Relaxed structures from a DFT study of the bcc Mo(110) / about 10 Å of melt-quenched MoO2 / bcc Mo(110) junction

They can include metastable forms and reference structures, such as a clean host or a free molecule. Learned potentials proposed many of the starting structures, and made any amorphous part.

The stack (Mo142O44, net moment 1.3 μB), relaxed in r2SCAN under constraints:
186
Lattice="8.9118 0 0 -4.4559 9.4524 0 0 0 43" pbc="T T F"
Mo 2.228 0 6.5
Mo 6.684 0 6.5
Mo 0 1.575 6.5
Mo 4.456 1.575 6.5
Mo 2.228 3.151 6.5
Mo 6.684 3.151 6.5
Mo 0 4.726 6.5
Mo 4.456 4.726 6.5
Mo -2.228 6.302 6.5
Mo 2.228 6.302 6.5
Mo 0 7.877 6.5
Mo 4.456 7.877 6.5
Mo 0 0 8.728
Mo 4.456 0 8.728
Mo 2.228 1.575 8.728
Mo 6.684 1.575 8.728
Mo 0 3.151 8.728
Mo 4.456 3.151 8.728
Mo -2.228 4.726 8.728
Mo 2.228 4.726 8.728
Mo 0 6.302 8.728
Mo 4.456 6.302 8.728
Mo -2.228 7.877 8.728
Mo 2.228 7.877 8.728
Mo 2.226 0.003 10.936
Mo 2.227 3.151 10.946
Mo -2.243 6.295 10.927
Mo 6.688 0.009 10.968
Mo -0.011 1.582 10.971
Mo 4.462 1.599 10.954
Mo 6.684 3.156 10.968
Mo -0.001 4.721 10.951
Mo 4.455 4.737 10.952
Mo 2.232 6.302 10.956
Mo 0.016 7.884 10.95
Mo 4.444 7.885 10.95
Mo -0.046 6.284 13.124
Mo -2.261 7.879 13.087
Mo 2.199 1.595 13.176
Mo 4.488 3.145 13.19
Mo -0.045 3.165 13.218
Mo 2.203 4.746 13.186
Mo 6.659 4.709 13.206
Mo 4.424 6.307 13.214
Mo 2.252 7.864 13.204
Mo -0.008 9.449 13.187
Mo 6.694 1.572 13.254
Mo 4.455 9.442 13.25
Mo -2.381 6.441 15.227
Mo -0.078 7.886 15.205
Mo 4.463 1.666 15.337
Mo 2.127 6.234 15.31
Mo -2.468 9.416 15.335
Mo 2.3 3.099 15.352
Mo -0.147 1.719 15.481
Mo -0.047 4.725 15.466
Mo 4.386 4.783 15.487
Mo 2.271 9.347 15.457
Mo 6.549 3.388 15.654
Mo 4.208 8.074 16.188
O 2.86 1.436 16.515
O -1.69 7.888 16.472
O 0.602 0.302 16.716
O 0.819 3.203 16.724
O 0.678 9.061 16.702
O 3.629 6.193 16.784
O 7.178 1.62 16.872
O 0.795 6.208 17.046
O -1.212 4.427 17.23
O 5.333 3.8 17.496
Mo -1.206 6.446 17.843
Mo 3.589 2.649 17.909
O 4.071 8.086 18.327
Mo 6.039 2.039 18.397
Mo 0.548 4.454 18.367
Mo 0.682 8.015 18.394
O 2.604 4.365 18.577
O 5.834 6.17 18.679
Mo 3.833 6.236 18.934
O 2.651 1.523 19.039
O -1.175 8.134 18.976
O 5.55 0.393 19.052
O 1.804 6.704 19.349
Mo 6.075 4.412 19.569
O -0.884 5.433 19.593
O 4.552 3.05 19.705
O 7.05 2.581 20.017
O 0.258 0.609 20.084
O 0.686 3.257 20.053
Mo 4.207 8.167 20.372
Mo 1.939 4.857 20.571
Mo 1.877 1.553 20.74
Mo -0.985 7.408 20.852
O 2.561 8.691 20.911
O 3.562 6.152 20.962
Mo 4.366 4.291 21.336
Mo 1.207 7.283 21.276
Mo -0.465 2.146 21.376
O 6.222 5.155 21.455
O -1.594 9.401 21.502
O 2.587 3.215 21.774
O 5.164 7.838 21.974
O 1.064 5.522 22.307
O 0.883 1.192 22.475
O 4.949 2.744 22.496
O -0.854 3.617 22.467
O 7.234 1.165 22.7
Mo -1.109 5.468 22.816
O -1.378 7.386 22.805
O 0.914 8.393 22.995
Mo -2.592 8.984 23.204
O 3.899 5.036 23.277
Mo 2.553 9.069 23.775
Mo 6.057 2.148 23.922
Mo 3.415 3.103 23.922
Mo 4.818 6.849 24.14
O 2.733 7.131 24.094
O 2.763 1.073 24.236
O -2.397 5.757 24.235
O 4.565 8.882 24.235
Mo 4.441 0.013 24.327
Mo 2.042 5.21 24.268
O 0.058 5.459 24.457
O 1.511 3.234 24.616
O 5.213 3.663 25.087
O 7.584 2.435 25.162
Mo -2.151 6.921 26.139
Mo 2.548 6.987 26.223
Mo 2.423 0.677 26.345
Mo 6.846 0.676 26.251
Mo 4.724 8.637 26.262
Mo 4.582 2.186 26.416
Mo 0.27 2.316 26.4
Mo 2.374 3.792 26.425
Mo 4.594 5.346 26.402
Mo 0.192 5.504 26.447
Mo 6.896 3.928 26.462
Mo 0.192 8.477 26.534
Mo 0.187 0.694 28.535
Mo 4.664 6.996 28.54
Mo 4.677 0.659 28.619
Mo 2.456 2.217 28.619
Mo 6.884 2.294 28.566
Mo 0.223 3.807 28.583
Mo 4.652 3.817 28.628
Mo -2.033 5.439 28.593
Mo 2.438 5.415 28.621
Mo 0.217 6.96 28.639
Mo -2.046 8.549 28.568
Mo 2.472 8.579 28.565
Mo 2.434 0.676 30.81
Mo 6.908 0.67 30.818
Mo 0.21 2.253 30.806
Mo 4.682 2.263 30.821
Mo 2.429 3.829 30.824
Mo 6.912 3.832 30.816
Mo 0.213 5.425 30.832
Mo 4.668 5.415 30.826
Mo -2.022 6.985 30.817
Mo 2.457 6.983 30.819
Mo 0.212 8.564 30.829
Mo 4.678 8.56 30.816
Mo 0.215 0.677 33.047
Mo 4.671 0.677 33.047
Mo 2.443 2.252 33.047
Mo 6.899 2.252 33.047
Mo 0.215 3.828 33.047
Mo 4.671 3.828 33.047
Mo -2.013 5.403 33.047
Mo 2.443 5.403 33.047
Mo 0.215 6.978 33.047
Mo 4.671 6.978 33.047
Mo -2.013 8.554 33.047
Mo 2.443 8.554 33.047
Mo 2.443 0.677 35.275
Mo 6.899 0.677 35.275
Mo 0.215 2.252 35.275
Mo 4.671 2.252 35.275
Mo 2.443 3.828 35.275
Mo 6.899 3.828 35.275
Mo 0.215 5.403 35.275
Mo 4.671 5.403 35.275
Mo -2.013 6.978 35.275
Mo 2.443 6.978 35.275
Mo 0.215 8.554 35.275
Mo 4.671 8.554 35.275

One of the parted halves (Mo74O26), relaxed in r2SCAN with the first 24 atoms held:
100
Lattice="8.9118 0 0 -4.4559 9.4524 0 0 0 43" pbc="T T F"
Mo 2.228 0 6.5
Mo 6.684 0 6.5
Mo 0 1.575 6.5
Mo 4.456 1.575 6.5
Mo 2.228 3.151 6.5
Mo 6.684 3.151 6.5
Mo 0 4.726 6.5
Mo 4.456 4.726 6.5
Mo -2.228 6.302 6.5
Mo 2.228 6.302 6.5
Mo 0 7.877 6.5
Mo 4.456 7.877 6.5
Mo 0 0 8.728
Mo 4.456 0 8.728
Mo 2.228 1.575 8.728
Mo 6.684 1.575 8.728
Mo 0 3.151 8.728
Mo 4.456 3.151 8.728
Mo -2.228 4.726 8.728
Mo 2.228 4.726 8.728
Mo 0 6.302 8.728
Mo 4.456 6.302 8.728
Mo -2.228 7.877 8.728
Mo 2.228 7.877 8.728
Mo 6.682 0.002 10.936
Mo 4.449 1.572 10.94
Mo 2.236 3.158 10.941
Mo 6.692 3.164 10.947
Mo -2.221 9.447 10.95
Mo 0 1.58 10.951
Mo -0.002 4.735 10.956
Mo 4.448 4.736 10.957
Mo -2.234 6.306 10.972
Mo 2.239 6.301 10.974
Mo -0.018 7.877 10.966
Mo 4.458 7.881 10.968
Mo 6.652 1.569 13.115
Mo 2.253 1.567 13.181
Mo 0.052 3.135 13.151
Mo 4.46 3.169 13.165
Mo 2.253 4.724 13.206
Mo 6.638 4.737 13.186
Mo -0.014 6.307 13.217
Mo 2.19 7.835 13.18
Mo -0.029 9.448 13.181
Mo -4.415 9.451 13.157
Mo 4.473 6.299 13.273
Mo -2.235 7.886 13.278
Mo 6.758 0.027 15.231
Mo 0.004 1.626 15.295
Mo 2.416 3.145 15.316
Mo 6.7 3.075 15.255
Mo 4.429 1.527 15.376
Mo -0.101 4.604 15.36
Mo 2.185 6.354 15.454
Mo 4.291 7.948 15.496
Mo 4.45 5.055 15.638
Mo -2.051 6.246 15.563
Mo -0.054 8.013 15.603
Mo -2.277 9.348 15.56
O 5.029 3.26 16.537
O 1.584 1.768 16.613
O 5.367 0.248 16.704
O 1.385 4.387 16.767
O 3.611 6.491 16.931
O 1.036 7.057 16.945
O -3.552 8.688 16.986
O 5.861 5.706 17.246
Mo 7.322 0.827 17.593
Mo 6.682 3.889 17.701
Mo 0.309 2.916 17.829
Mo 0.053 5.545 17.862
Mo -2.149 7.612 17.879
O 6.292 2.125 18.583
O 2.868 8.61 18.607
O -1.392 9.204 18.666
O -0.048 1.134 18.817
O 1.81 5.795 19.029
Mo 3.626 6.812 19.086
O -0.837 4.127 19.167
O -0.817 6.786 19.183
O 1.596 3.155 19.26
O -3.613 7.902 19.387
O 4.064 2.357 19.466
O 4.686 5.367 19.712
Mo 3.735 0.559 20.161
Mo 6.414 4.639 20.338
Mo 4.069 9.354 20.319
Mo 5.825 2.402 20.572
Mo 2.691 3.127 20.695
O 7.3 1.252 20.927
Mo 1.855 6.188 20.888
Mo -0.31 6.939 21.023
O 3.158 7.712 20.96
O 0.134 8.785 21.33
O 0.743 0.167 21.713
O -1.458 5.526 21.698
O 2.102 4.531 21.827
Mo 2.397 1.211 21.879
O 4.388 2.185 21.901

One of the parted halves (Mo74O26, net moment 2.6 μB), relaxed in r2SCAN with the first 24 atoms held:
100
Lattice="8.9118 0 0 -4.4559 9.4524 0 0 0 43" pbc="T T F"
Mo 2.228 0 6.5
Mo 6.684 0 6.5
Mo 0 1.575 6.5
Mo 4.456 1.575 6.5
Mo 2.228 3.151 6.5
Mo 6.684 3.151 6.5
Mo 0 4.726 6.5
Mo 4.456 4.726 6.5
Mo -2.228 6.302 6.5
Mo 2.228 6.302 6.5
Mo 0 7.877 6.5
Mo 4.456 7.877 6.5
Mo 0 0 8.728
Mo 4.456 0 8.728
Mo 2.228 1.575 8.728
Mo 6.684 1.575 8.728
Mo 0 3.151 8.728
Mo 4.456 3.151 8.728
Mo -2.228 4.726 8.728
Mo 2.228 4.726 8.728
Mo 0 6.302 8.728
Mo 4.456 6.302 8.728
Mo -2.228 7.877 8.728
Mo 2.228 7.877 8.728
Mo 6.682 0.001 10.934
Mo 4.451 1.572 10.94
Mo 2.236 3.157 10.939
Mo 6.693 3.164 10.948
Mo 0.001 1.58 10.951
Mo -0.002 4.737 10.957
Mo 4.449 4.736 10.959
Mo -2.234 6.307 10.972
Mo 2.24 6.301 10.974
Mo -0.019 7.878 10.965
Mo 4.458 7.881 10.968
Mo -2.22 9.447 10.95
Mo 6.655 1.571 13.118
Mo 0.056 3.136 13.149
Mo 2.255 1.566 13.179
Mo 4.461 3.168 13.165
Mo 2.254 4.724 13.205
Mo 6.641 4.735 13.19
Mo -0.016 6.308 13.217
Mo 2.19 7.837 13.177
Mo -4.414 9.449 13.156
Mo -0.028 9.448 13.183
Mo 4.473 6.296 13.276
Mo -2.236 7.884 13.281
Mo 6.765 0.024 15.232
Mo 6.702 3.082 15.247
Mo 0.004 1.633 15.294
Mo 2.414 3.144 15.315
Mo 4.431 1.525 15.376
Mo -0.097 4.608 15.356
Mo 2.181 6.355 15.45
Mo 4.294 7.95 15.493
Mo 4.454 5.046 15.646
Mo -2.057 6.241 15.569
Mo -0.054 8.012 15.604
Mo -2.28 9.349 15.567
O 5.043 3.25 16.537
O 1.589 1.769 16.608
O 5.362 0.231 16.695
O 1.404 4.402 16.754
O 3.617 6.468 16.912
O 1.038 7.06 16.945
O -3.57 8.71 16.99
O 5.859 5.695 17.262
Mo 7.334 0.82 17.598
Mo 6.673 3.885 17.726
Mo 0.32 2.922 17.83
Mo 0.053 5.537 17.855
Mo -2.175 7.609 17.886
O 6.279 2.094 18.552
O 2.869 8.632 18.629
O -1.428 9.205 18.702
O -0.056 1.18 18.806
O 1.782 5.806 19.03
Mo 3.621 6.795 19.083
O 1.617 3.172 19.25
O -0.817 4.122 19.165
O -0.835 6.767 19.187
O 4.066 2.365 19.448
O -3.629 7.839 19.387
O 4.642 5.309 19.782
Mo 3.736 0.576 20.161
Mo 6.399 4.659 20.317
Mo 4.03 9.344 20.329
Mo 5.827 2.417 20.541
Mo 2.708 3.147 20.693
O 7.254 1.264 20.942
Mo 1.84 6.168 20.891
Mo -0.335 6.922 21.028
O 3.147 7.67 20.967
O 0.091 8.769 21.327
O 0.761 0.26 21.636
O -1.483 5.539 21.715
O 2.089 4.53 21.844
Mo 2.427 1.249 21.891
O 4.416 2.215 21.887

One of the parted halves (Mo68O18), relaxed in r2SCAN with the first 24 atoms held:
86
Lattice="8.9118 0 0 -4.4559 9.4524 0 0 0 43" pbc="T T F"
Mo 1.519 0.862 33.35
Mo 5.975 0.862 33.35
Mo -0.709 2.437 33.35
Mo 3.747 2.437 33.35
Mo 1.519 4.012 33.35
Mo 5.975 4.012 33.35
Mo -0.709 5.588 33.35
Mo 3.747 5.588 33.35
Mo -2.937 7.163 33.35
Mo 1.519 7.163 33.35
Mo -0.709 8.739 33.35
Mo 3.747 8.739 33.35
Mo 3.747 0.862 35.578
Mo 8.203 0.862 35.578
Mo 1.519 2.437 35.578
Mo 5.975 2.437 35.578
Mo -0.709 4.012 35.578
Mo 3.747 4.012 35.578
Mo 1.519 5.588 35.578
Mo 5.975 5.588 35.578
Mo -0.709 7.163 35.578
Mo 3.747 7.163 35.578
Mo -2.937 8.739 35.578
Mo 1.519 8.739 35.578
O 1.489 4.222 21.928
O 6.32 5.23 22.899
O -3.565 7.874 22.88
O -0.538 7.298 22.956
O 4.004 3.887 23.235
O 2.783 6.59 23.192
O 1.82 9.033 23.164
O -0.22 0.822 23.268
O 4.033 1.12 23.273
O 6.448 2.409 23.319
Mo 2.141 4.64 23.404
Mo -2.162 6.849 23.401
Mo 3.595 8.456 23.692
Mo 3.165 2.388 24.249
Mo -0.787 2.225 24.336
O 1.242 2.947 24.374
Mo 5.598 3.889 24.435
Mo 1.399 7.494 24.41
Mo 5.605 1.039 24.474
O 0.984 5.575 24.64
O -1.177 4.135 24.689
O 4.476 5.518 25.334
O -2.159 7.007 25.262
O -0.021 8.796 25.345
O 2.187 0.837 25.415
O 4.497 8.675 25.391
Mo 3.616 7.154 26.531
Mo 8.091 0.801 26.556
Mo 3.76 0.974 26.649
Mo 1.472 2.526 26.558
Mo 3.691 4.042 26.59
Mo 1.389 5.582 26.649
Mo 5.946 2.447 26.74
Mo -0.787 4.02 26.659
Mo 5.973 5.62 26.718
Mo -2.925 8.775 26.73
Mo 1.519 8.751 26.732
Mo -0.711 7.231 26.761
Mo 1.488 0.864 28.825
Mo 5.979 0.873 28.938
Mo -0.712 2.429 28.864
Mo 3.721 2.436 28.892
Mo 1.495 4.001 28.865
Mo 5.961 4.027 28.908
Mo -0.708 5.586 28.917
Mo 3.735 5.576 28.878
Mo -2.964 7.169 28.89
Mo 1.531 7.15 28.908
Mo -0.692 8.731 28.908
Mo 3.748 8.711 28.897
Mo 3.729 0.88 31.124
Mo 8.219 0.862 31.116
Mo 1.51 2.442 31.121
Mo 5.984 2.434 31.121
Mo -0.706 4.014 31.124
Mo 3.739 4.024 31.126
Mo 1.526 5.587 31.124
Mo 5.976 5.582 31.126
Mo -0.707 7.166 31.122
Mo 3.744 7.166 31.109
Mo -2.929 8.734 31.122
Mo 1.52 8.741 31.125

One of the parted halves (Mo82O38), relaxed in r2SCAN with the first 24 atoms held:
120
Lattice="8.9118 0 0 -4.4559 9.4524 0 0 0 43" pbc="T T F"
Mo 2.228 0 6.5
Mo 6.684 0 6.5
Mo 0 1.575 6.5
Mo 4.456 1.575 6.5
Mo 2.228 3.151 6.5
Mo 6.684 3.151 6.5
Mo 0 4.726 6.5
Mo 4.456 4.726 6.5
Mo -2.228 6.302 6.5
Mo 2.228 6.302 6.5
Mo 0 7.877 6.5
Mo 4.456 7.877 6.5
Mo 0 0 8.728
Mo 4.456 0 8.728
Mo 2.228 1.575 8.728
Mo 6.684 1.575 8.728
Mo 0 3.151 8.728
Mo 4.456 3.151 8.728
Mo -2.228 4.726 8.728
Mo 2.228 4.726 8.728
Mo 0 6.302 8.728
Mo 4.456 6.302 8.728
Mo -2.228 7.877 8.728
Mo 2.228 7.877 8.728
Mo 0.01 1.587 10.948
Mo 0.003 4.729 10.95
Mo 4.456 4.733 10.946
Mo -0.004 7.88 10.945
Mo 2.218 0.004 10.956
Mo 6.697 0.001 10.96
Mo 4.457 1.58 10.954
Mo 2.235 3.159 10.959
Mo 6.669 3.156 10.959
Mo -2.232 6.301 10.964
Mo 2.222 6.303 10.957
Mo 4.464 7.88 10.951
Mo 0.038 0.006 13.219
Mo 2.253 1.568 13.218
Mo 6.735 1.574 13.179
Mo 4.469 3.146 13.218
Mo 0.017 3.156 13.167
Mo -2.212 4.719 13.207
Mo 2.279 4.716 13.208
Mo 0.03 6.304 13.186
Mo 4.44 6.275 13.197
Mo -2.202 7.859 13.202
Mo 2.226 7.864 13.154
Mo 0.003 9.44 13.158
Mo 4.562 1.585 15.312
Mo 6.729 3.15 15.342
Mo 0.123 4.742 15.347
Mo 4.508 7.906 15.264
Mo 6.688 0.005 15.405
Mo 0.166 1.616 15.434
Mo 2.261 3.139 15.391
Mo -2.261 6.329 15.406
Mo 0.12 7.93 15.379
Mo 2.356 6.292 15.514
Mo 4.538 4.798 15.593
Mo -2.115 9.421 15.551
O 8.329 0.048 16.627
O 3.916 3.024 16.625
O -0.539 6.261 16.556
O 6.087 1.528 16.734
O -0.688 3.297 16.686
O -2.98 7.909 16.722
O 1.644 7.813 16.784
O 3.335 5.66 17.128
O -0.629 9.142 17.115
O 1.668 3.177 17.557
Mo 2.855 1.591 17.694
Mo 0.184 7.587 18.221
Mo -3.922 9.117 18.177
Mo -1.865 4.002 18.25
O 5.382 5.178 18.619
Mo 6.475 1.925 18.706
O -1.361 6.935 18.794
O 4.186 7.655 18.893
O 8.341 1.186 19.064
O 4.432 1.853 19.063
O 2.065 0.411 19.205
Mo 1.074 2.332 19.177
Mo 3.471 5.811 19.18
O 1.541 6.414 19.249
O -0.204 3.866 19.402
O 0.63 8.756 19.594
O 2.731 3.821 19.704
Mo 4.754 3.811 20.085
Mo -2.529 6.098 20.168
Mo 4.578 0.624 20.851
O 1.559 2.128 21.09
Mo -1.112 4.407 21.099
O -2.748 7.975 21.059
Mo 1.807 6.311 21.194
O -0.767 6.438 21.249
Mo 2.384 0.296 21.286
O 4.3 2.509 21.608
O 0.918 4.719 21.626
O 7.149 2.634 21.832
Mo 2.696 3.814 21.776
O 5.664 0.253 22.422
Mo 4.219 6.237 22.381
Mo 5.517 3.894 22.562
Mo -2.263 6.642 22.606
O 2.489 7.373 22.7
O 2.183 0.358 23.218
O -1.706 4.881 23.169
Mo 6.889 1.477 23.493
O 2.113 3.94 23.747
O 5.266 7.527 23.675
O 4.559 4.973 24.007
O 5.436 2.527 24.193
Mo 1.821 8.685 24.15
O -0.372 1.458 24.307
Mo -3.842 9.268 24.514
Mo 3.551 3.342 24.557
O 0.029 8.86 24.853
Mo 2.949 0.557 24.957
O 3.283 8.575 25.22
O 3.023 2.154 25.943

One of the parted halves (Mo82O38, net moment 2.2 μB), relaxed in r2SCAN with the first 24 atoms held:
120
Lattice="8.9118 0 0 -4.4559 9.4524 0 0 0 43" pbc="T T F"
Mo 2.228 0 6.5
Mo 6.684 0 6.5
Mo 0 1.575 6.5
Mo 4.456 1.575 6.5
Mo 2.228 3.151 6.5
Mo 6.684 3.151 6.5
Mo 0 4.726 6.5
Mo 4.456 4.726 6.5
Mo -2.228 6.302 6.5
Mo 2.228 6.302 6.5
Mo 0 7.877 6.5
Mo 4.456 7.877 6.5
Mo 0 0 8.728
Mo 4.456 0 8.728
Mo 2.228 1.575 8.728
Mo 6.684 1.575 8.728
Mo 0 3.151 8.728
Mo 4.456 3.151 8.728
Mo -2.228 4.726 8.728
Mo 2.228 4.726 8.728
Mo 0 6.302 8.728
Mo 4.456 6.302 8.728
Mo -2.228 7.877 8.728
Mo 2.228 7.877 8.728
Mo 0.008 1.589 10.949
Mo 4.453 4.734 10.947
Mo -0.006 7.881 10.944
Mo 4.465 7.883 10.949
Mo 2.216 0.006 10.955
Mo 6.699 0.003 10.96
Mo 4.456 1.583 10.953
Mo 2.235 3.16 10.962
Mo 6.668 3.158 10.961
Mo 0.004 4.73 10.95
Mo -2.231 6.303 10.963
Mo 2.22 6.304 10.957
Mo 2.228 7.866 13.145
Mo 0.039 0.004 13.222
Mo 2.248 1.569 13.22
Mo 6.735 1.575 13.182
Mo 4.467 3.148 13.223
Mo 0.016 3.154 13.173
Mo -2.213 4.717 13.203
Mo 2.275 4.717 13.217
Mo 0.03 6.305 13.187
Mo 4.443 6.271 13.191
Mo -2.206 7.857 13.202
Mo -0.003 9.443 13.152
Mo 4.549 1.604 15.298
Mo 4.497 7.923 15.265
Mo 0.165 1.615 15.437
Mo 2.249 3.129 15.411
Mo 6.733 3.167 15.354
Mo 0.11 4.739 15.351
Mo -2.268 6.325 15.405
Mo 0.119 7.95 15.354
Mo 2.223 9.443 15.394
Mo 2.355 6.306 15.495
Mo 4.536 4.784 15.592
Mo -2.111 9.421 15.579
O -0.527 6.296 16.533
O 8.308 0.045 16.627
O 3.904 3.004 16.645
O 6.073 1.514 16.717
O -0.694 3.29 16.719
O -2.978 7.872 16.711
O 1.609 7.799 16.792
O 3.337 5.644 17.089
O -0.638 9.09 17.166
O 1.657 3.124 17.568
Mo 2.861 1.55 17.728
Mo 0.156 7.569 18.247
Mo -3.919 9.103 18.186
Mo 7.036 3.957 18.283
O 5.355 5.109 18.616
Mo 6.461 1.854 18.676
O -1.394 6.848 18.75
O 4.165 7.623 18.877
O 8.313 1.144 19.131
O 4.45 1.8 19.132
Mo 1.048 2.282 19.193
Mo 3.458 5.785 19.155
O 1.524 6.367 19.211
O 2.065 0.39 19.261
O -0.236 3.824 19.452
O 2.723 3.791 19.696
O 0.551 8.682 19.691
Mo 4.739 3.801 20.127
Mo -2.547 6.062 20.144
Mo 4.531 0.572 20.956
O -2.822 7.952 20.962
O 1.538 2.099 21.072
Mo -1.152 4.416 21.146
Mo 1.751 6.257 21.152
O -0.757 6.439 21.202
Mo 2.335 0.216 21.394
O 4.298 2.481 21.64
O 0.88 4.684 21.65
Mo 2.644 3.754 21.763
O 7.131 2.65 21.945
Mo 4.199 6.209 22.312
O 5.755 0.285 22.43
Mo -2.258 6.782 22.542
Mo 5.449 3.915 22.619
O 2.371 7.308 22.671
O -1.764 4.976 23.138
O 1.736 0.801 23.25
Mo 6.938 1.559 23.592
O 5.155 7.508 23.57
O 2.021 3.828 23.759
O 4.492 5.021 24.024
Mo 1.825 8.615 24.075
O 5.413 2.525 24.236
Mo 3.523 3.349 24.514
Mo -4.005 9.257 24.47
Mo 3.029 0.524 24.621
O -0.543 1.565 24.645
O 0.075 8.789 24.748
O 3.159 8.457 25.247
O 3.071 1.997 25.782

One of the parted halves (Mo60O6), relaxed in r2SCAN with the first 24 atoms held:
66
Lattice="8.9118 0 0 -4.4559 9.4524 0 0 0 43" pbc="T T F"
Mo 1.725 1.062 33.9
Mo 6.181 1.062 33.9
Mo -0.503 2.638 33.9
Mo 3.953 2.638 33.9
Mo 1.725 4.213 33.9
Mo 6.181 4.213 33.9
Mo -0.503 5.788 33.9
Mo 3.953 5.788 33.9
Mo -2.731 7.364 33.9
Mo 1.725 7.364 33.9
Mo -0.503 8.939 33.9
Mo 3.953 8.939 33.9
Mo 3.953 1.062 36.128
Mo 8.409 1.062 36.128
Mo 1.725 2.638 36.128
Mo 6.181 2.638 36.128
Mo -0.503 4.213 36.128
Mo 3.953 4.213 36.128
Mo 1.725 5.788 36.128
Mo 6.181 5.788 36.128
Mo -0.503 7.364 36.128
Mo 3.953 7.364 36.128
Mo -2.731 8.939 36.128
Mo 1.725 8.939 36.128
O 6.812 1.049 26.007
O 2.308 4.243 26
O 5.567 4.202 26.034
O 1.193 7.355 26.024
O 1.276 1.03 26.052
O -1.117 5.716 26.076
Mo 6.184 2.633 27.088
Mo 1.711 2.673 27.105
Mo 1.675 8.963 27.077
Mo 1.805 5.809 27.161
Mo 6.114 5.791 27.199
Mo -0.562 7.336 27.205
Mo -2.739 8.931 27.233
Mo -0.481 1.084 27.315
Mo -0.433 4.244 27.292
Mo 3.946 4.18 27.31
Mo 3.99 1.011 27.411
Mo 4.043 7.365 27.372
Mo 6.198 1.076 29.447
Mo -0.492 2.628 29.396
Mo 3.948 2.65 29.401
Mo 6.195 4.215 29.414
Mo -0.491 5.803 29.389
Mo 3.937 5.791 29.417
Mo 1.696 7.385 29.44
Mo -0.494 8.944 29.43
Mo 3.939 8.945 29.398
Mo 1.72 1.046 29.463
Mo 1.737 4.213 29.451
Mo -2.703 7.357 29.487
Mo 3.95 1.052 31.686
Mo 8.409 1.065 31.673
Mo 1.723 2.639 31.67
Mo 6.178 2.636 31.661
Mo -0.505 4.212 31.687
Mo 3.961 4.208 31.672
Mo -2.73 5.792 31.652
Mo 1.72 5.789 31.662
Mo -0.496 7.363 31.689
Mo 3.944 7.361 31.694
Mo -2.74 8.931 31.663
Mo 1.729 8.937 31.659

One of the parted halves (Mo76O32), relaxed in r2SCAN with the first 24 atoms held:
108
Lattice="8.9118 0 0 -4.4559 9.4524 0 0 0 43" pbc="T T F"
Mo 2.228 0 6.5
Mo 6.684 0 6.5
Mo 0 1.575 6.5
Mo 4.456 1.575 6.5
Mo 2.228 3.151 6.5
Mo 6.684 3.151 6.5
Mo 0 4.726 6.5
Mo 4.456 4.726 6.5
Mo -2.228 6.302 6.5
Mo 2.228 6.302 6.5
Mo 0 7.877 6.5
Mo 4.456 7.877 6.5
Mo 0 0 8.728
Mo 4.456 0 8.728
Mo 2.228 1.575 8.728
Mo 6.684 1.575 8.728
Mo 0 3.151 8.728
Mo 4.456 3.151 8.728
Mo -2.228 4.726 8.728
Mo 2.228 4.726 8.728
Mo 0 6.302 8.728
Mo 4.456 6.302 8.728
Mo -2.228 7.877 8.728
Mo 2.228 7.877 8.728
Mo 2.225 0.004 10.934
Mo 2.219 3.157 10.949
Mo -2.241 6.3 10.931
Mo 6.688 0.005 10.962
Mo -0.012 1.579 10.972
Mo 4.464 1.597 10.955
Mo 6.687 3.161 10.962
Mo -0.001 4.722 10.954
Mo 4.453 4.734 10.952
Mo 2.233 6.305 10.959
Mo 0.013 7.879 10.958
Mo 4.449 7.881 10.952
Mo -0.041 6.287 13.135
Mo -2.266 7.873 13.12
Mo 4.441 0 13.168
Mo 2.211 1.603 13.183
Mo 4.467 3.148 13.183
Mo -0.042 3.17 13.235
Mo 2.207 4.737 13.186
Mo 6.662 4.705 13.197
Mo 4.421 6.301 13.208
Mo 2.261 7.864 13.207
Mo -4.452 9.445 13.217
Mo 6.675 1.577 13.252
Mo -2.339 6.408 15.226
Mo -0.041 7.906 15.241
Mo 2.01 0.016 15.327
Mo 6.68 0.007 15.342
Mo 2.113 6.233 15.335
Mo 4.419 1.637 15.403
Mo 2.298 3.087 15.409
Mo -0.106 1.663 15.477
Mo 0.012 4.684 15.488
Mo 4.394 4.732 15.474
Mo 6.551 3.345 15.603
Mo 4.188 8.024 15.969
O -1.7 7.928 16.397
O 0.643 9.391 16.589
O 0.581 0.16 16.704
O 2.824 1.45 16.66
O 0.743 3.127 16.749
O 3.715 6.178 16.659
O 7.212 1.663 16.829
O 1.041 6.345 17.198
O -1.2 4.553 17.262
O 5.278 3.941 17.426
Mo -1.027 6.667 17.806
O 3.168 8.233 17.848
Mo 3.609 2.65 18.026
Mo 0.628 4.606 18.222
Mo 1.015 8.221 18.217
Mo 6.113 2.239 18.327
O 2.607 4.33 18.508
O -3.043 6.497 18.482
O -0.981 8.516 18.574
O 5.59 0.619 19.166
Mo 3.974 6.882 19.172
Mo 6.13 4.655 19.309
O 2.708 1.55 19.405
O 1.928 6.922 19.447
O -0.746 5.596 19.491
O 4.64 3.277 19.745
O 7.213 2.996 19.801
O -0.251 0.642 20.056
O 0.881 3.562 20.068
Mo 2.224 5.162 20.355
Mo -0.676 8.996 20.401
Mo 1.468 8.016 21.008
Mo 4.332 8.579 21.016
Mo 2.171 2.153 21.126
Mo -0.291 2.359 21.118
Mo 4.597 4.663 21.155
O -2.558 5.553 21.215
O 3.722 6.448 21.185
Mo -1.009 6.696 21.43
O 0.922 6.276 21.719
O 2.86 3.819 21.817
O 3.434 0.757 21.97
O 2.602 9.065 21.956
O 1.019 1.204 22.24
O -0.917 3.079 22.518
Mo -2.186 8.645 22.564
O 4.979 8.201 22.837
O -1.143 7.281 23.27
